Relaxed structures: P63/mmc Co(0001) on P4/nmm PbClF(001)

10 cells of Co(0001) on 3 of PbClF(001), with [1-100] along [100]; the film is strained by −0.6% and −4.3% in the plane and +2.7% along its normal. The learned potential PET-MAD placed the film on the substrate, for up to three pairs of terminations. DFT then relaxed up to 6 Å on each side of the interface, with the rest of the substrate held and the rest of the film rigid, and the same atoms of each slab alone.

The interface (Cl18Co60F18Pb18), relaxed in r2SCAN+rVV10:
114
Lattice="4.0876 0 0 0 12.2628 0 0 0 46.08" pbc="T T F"
Cl 2.05 0.005 7.128
Cl 2.05 4.093 7.128
Cl 2.05 8.18 7.128
Pb 4.081 2.035 8.213
Pb 4.081 6.123 8.213
Pb 4.081 10.211 8.213
F 0.001 0.006 9.71
F 2.046 2.047 9.706
F 0.001 4.093 9.71
F 2.046 6.135 9.706
F 0.001 8.181 9.71
F 2.046 10.223 9.706
Pb 2.044 0.002 11.191
Pb 2.044 4.089 11.191
Pb 2.044 8.177 11.191
Cl 0 2.044 12.259
Cl 0 6.131 12.259
Cl 0 10.219 12.259
Cl 2.044 0 14.4
Cl 2.044 4.088 14.4
Cl 2.044 8.175 14.4
Pb 0 2.044 15.445
Pb 0 6.131 15.445
Pb 0 10.219 15.445
F 0 0 16.926
F 2.044 2.044 16.926
F 0 4.088 16.926
F 2.044 6.131 16.926
F 0 8.175 16.926
F 2.044 10.219 16.926
Pb 2.044 0 18.408
Pb 2.044 4.088 18.408
Pb 2.044 8.175 18.408
Cl 0 2.044 19.453
Cl 0 6.131 19.453
Cl 0 10.219 19.453
Cl 2.044 0 21.594
Cl 2.044 4.088 21.594
Cl 2.044 8.175 21.594
Pb 0 2.048 22.545
Pb 4.086 10.185 22.637
Pb 4.082 6.162 22.653
F 0.008 0.045 24.068
F 2.047 2.05 24.074
F 0.002 4.037 24.095
F 2.04 6.082 24.088
F 4.078 8.178 24.082
F 2.044 10.272 24.073
Pb 2.047 0.004 25.493
Pb 2.042 4.083 25.52
Pb 2.043 8.187 25.707
Cl 0 10.262 26.35
Cl 4.085 6.102 26.362
Cl 0.019 2.027 26.548
Co 0.028 0.763 28.728
Co 0.028 3.22 28.722
Co 0.033 5.679 28.705
Co 0.032 10.565 28.704
Co 0.035 8.123 28.844
Co 2.078 1.989 28.869
Co 2.076 4.449 28.876
Co 2.078 6.919 28.859
Co 2.077 9.322 28.854
Co 2.076 11.793 28.875
Co 0.676 1.989 30.729
Co 2.732 0.762 30.77
Co 2.734 3.214 30.769
Co 0.665 4.442 30.76
Co 2.739 5.671 30.775
Co 0.676 6.878 30.757
Co 2.721 8.12 30.799
Co 0.675 9.362 30.756
Co 2.738 10.567 30.774
Co 0.665 11.796 30.757
Co 0.052 0.761 32.833
Co 2.092 1.988 32.835
Co 0.052 3.215 32.834
Co 2.094 4.439 32.837
Co 2.096 6.891 32.843
Co 0.056 8.119 32.834
Co 2.096 9.347 32.843
Co 2.094 11.798 32.836
Co 0.055 5.663 32.851
Co 0.055 10.575 32.851
Co 2.739 0.761 34.834
Co 0.695 1.988 34.834
Co 2.739 3.214 34.834
Co 0.695 4.44 34.834
Co 2.739 5.667 34.834
Co 0.695 6.893 34.834
Co 2.739 8.119 34.834
Co 0.695 9.345 34.834
Co 2.739 10.572 34.834
Co 0.695 11.798 34.834
Co 0.014 0.761 36.889
Co 2.058 1.988 36.889
Co 0.014 3.214 36.889
Co 2.058 4.44 36.889
Co 0.014 5.667 36.889
Co 2.058 6.893 36.889
Co 0.014 8.119 36.889
Co 2.058 9.345 36.889
Co 0.014 10.572 36.889
Co 2.058 11.798 36.889
Co 2.739 0.761 38.944
Co 0.695 1.988 38.944
Co 2.739 3.214 38.944
Co 0.695 4.44 38.944
Co 2.739 5.667 38.944
Co 0.695 6.893 38.944
Co 2.739 8.119 38.944
Co 0.695 9.345 38.944
Co 2.739 10.572 38.944
Co 0.695 11.798 38.944

The strained slab of P63/mmc Co(0001) alone (Co60), relaxed in r2SCAN+rVV10:
60
Lattice="4.0876 0 0 0 12.2628 0 0 0 24" pbc="T T F"
Co 0.042 0.762 6.976
Co 2.086 1.988 6.976
Co 0.042 3.214 6.976
Co 2.086 4.441 6.976
Co 0.042 5.667 6.976
Co 2.086 6.893 6.976
Co 0.042 8.119 6.976
Co 2.086 9.346 6.976
Co 0.042 10.572 6.976
Co 2.086 11.798 6.976
Co 2.738 0.761 8.938
Co 0.695 1.988 8.938
Co 2.738 3.214 8.938
Co 0.695 4.44 8.938
Co 2.738 5.667 8.938
Co 0.695 6.893 8.938
Co 2.738 8.119 8.938
Co 0.695 9.345 8.938
Co 2.738 10.572 8.938
Co 0.695 11.798 8.938
Co 0.066 0.761 11.023
Co 2.11 1.988 11.023
Co 0.066 3.214 11.023
Co 2.11 4.44 11.023
Co 0.066 5.667 11.023
Co 2.11 6.893 11.023
Co 0.066 8.119 11.023
Co 2.11 9.345 11.023
Co 0.066 10.572 11.023
Co 2.11 11.798 11.023
Co 2.753 0.761 13.027
Co 0.71 1.988 13.027
Co 2.753 3.214 13.027
Co 0.71 4.44 13.027
Co 2.753 5.667 13.027
Co 0.71 6.893 13.027
Co 2.753 8.119 13.027
Co 0.71 9.345 13.027
Co 2.753 10.572 13.027
Co 0.71 11.798 13.027
Co 0.028 0.761 15.082
Co 2.072 1.988 15.082
Co 0.028 3.214 15.082
Co 2.072 4.44 15.082
Co 0.028 5.667 15.082
Co 2.072 6.893 15.082
Co 0.028 8.119 15.082
Co 2.072 9.345 15.082
Co 0.028 10.572 15.082
Co 2.072 11.798 15.082
Co 2.753 0.761 17.137
Co 0.71 1.988 17.137
Co 2.753 3.214 17.137
Co 0.71 4.44 17.137
Co 2.753 5.667 17.137
Co 0.71 6.893 17.137
Co 2.753 8.119 17.137
Co 0.71 9.345 17.137
Co 2.753 10.572 17.137
Co 0.71 11.798 17.137
